Relaxed structures from a DFT study of the reaction O-InMe2* + O3 → O-InMe(OOOMe)* (oxidant's insertion; following O-H* + InMe3 → O-InMe2* + CH4; the grafted In is bonded to one O and one OH of the surface) on α-cristobalite SiO2(101) with 4.9 single silanols per nm²

They can include metastable forms and reference structures, such as a clean host or a free molecule. Learned potentials proposed many of the starting structures, and made any amorphous part.

A slab (C2H21InO67Si32), relaxed in r2SCAN+rVV10 with the first 40 atoms held:
123
Lattice="12.8567 0 0 -2.0524 12.6918 0 0 0 27.5" pbc="T T F"
H 7.08 2.814 6
H 3.353 5.987 6
H -0.375 9.16 6
H 8.755 12.333 6
H 1.73 0.184 6.474
H 10.859 3.357 6.474
H 7.132 6.53 6.474
H 3.405 9.703 6.474
O 5.86 1.102 7.332
O 2.133 4.275 7.332
O 11.262 7.448 7.332
O 7.535 10.621 7.332
Si 6.589 2.542 7.355
Si 2.862 5.715 7.355
Si -0.866 8.888 7.355
Si 8.264 12.061 7.355
Si 2.254 0.294 7.843
O 9.266 0.518 7.774
Si 11.383 3.467 7.843
O 5.539 3.691 7.774
Si 7.656 6.64 7.843
O 1.812 6.864 7.774
Si 3.929 9.813 7.843
O 10.942 10.037 7.774
O 0 2.816 7.898
O 9.129 5.989 7.898
O 5.402 9.162 7.898
O 1.675 12.335 7.898
Si 5.232 0.017 8.345
O 2.383 1.84 8.29
Si 1.505 3.19 8.345
O 11.512 5.013 8.29
Si 10.634 6.363 8.345
O 7.785 8.186 8.29
Si 6.907 9.536 8.345
O 4.058 11.358 8.29
O 7.806 2.577 8.414
O 4.078 5.75 8.414
O 0.351 8.923 8.414
O 9.48 12.096 8.414
Si 9.109 1.72 8.852
O 10.407 2.679 8.864
Si 5.378 4.893 8.853
O 6.679 5.85 8.863
Si 1.65 8.064 8.852
O 2.953 9.02 8.863
Si 10.777 11.237 8.852
O -0.776 12.191 8.864
O 5.227 0.643 9.838
O 1.517 3.843 9.816
O 10.658 7.014 9.819
O 6.932 10.18 9.824
O 1.468 7.467 10.342
O 10.546 10.658 10.34
O 8.953 1.149 10.359
O 5.198 4.318 10.352
O 9.187 5.363 11.226
O 5.442 8.548 11.242
Si 4.544 0.432 11.289
O 0.094 2.171 11.254
Si 0.856 3.603 11.262
Si 9.979 6.776 11.255
Si 6.255 9.946 11.261
O 1.703 11.717 11.289
O 3.576 1.673 11.637
O -0.181 4.801 11.59
O 8.958 7.984 11.583
O 5.256 11.174 11.593
Si 9.429 1.386 11.891
Si 5.669 4.548 11.885
Si 1.932 7.704 11.877
Si 11.062 10.849 11.864
O -0.339 10.197 12.044
O 7.14 3.937 12.146
O 3.403 7.092 12.149
O 10.891 0.78 12.192
O 5.799 6.122 12.23
O 2.055 9.269 12.223
O -1.661 12.415 12.241
O 9.525 2.953 12.255
O 5.732 0.444 12.407
Si 12.457 1.121 12.394
O 2.018 3.66 12.377
Si 8.684 4.326 12.372
O 11.132 6.792 12.39
Si 4.946 7.483 12.368
O 7.404 9.96 12.403
Si 1.186 10.632 12.402
Si -0.399 5.929 12.735
Si 8.734 9.095 12.741
Si 5.029 12.321 12.702
O 8.353 0.608 12.828
Si 3.334 2.803 12.787
O 4.616 3.794 12.846
O 0.874 6.921 12.824
O 10.002 10.092 12.835
O 8.923 5.018 13.83
O 5.193 8.156 13.838
O -0.116 1.773 13.86
O 1.346 11.225 13.862
H 0.82 1.839 14.113
O 2.948 2.161 14.208
H 9.83 4.971 14.163
O -0.754 5.219 14.159
H 6.102 8.089 14.165
O 8.384 8.359 14.154
O 4.735 11.573 14.158
H 8.751 7.479 14.297
H 5.256 10.777 14.325
H -0.304 4.395 14.372
H 3.593 1.601 14.735
H 1.878 0.074 15.189
In 2.681 11.293 15.372
O 4.521 0.681 15.666
H 3.88 8.952 15.925
C -0.337 12.504 16.233
H -0.935 11.594 16.289
C 3.511 9.748 16.57
H 1.237 0.617 16.789
O 3.817 0.651 16.907
O 0.901 12.155 16.864
H 2.737 9.36 17.23
H 4.325 10.153 17.169
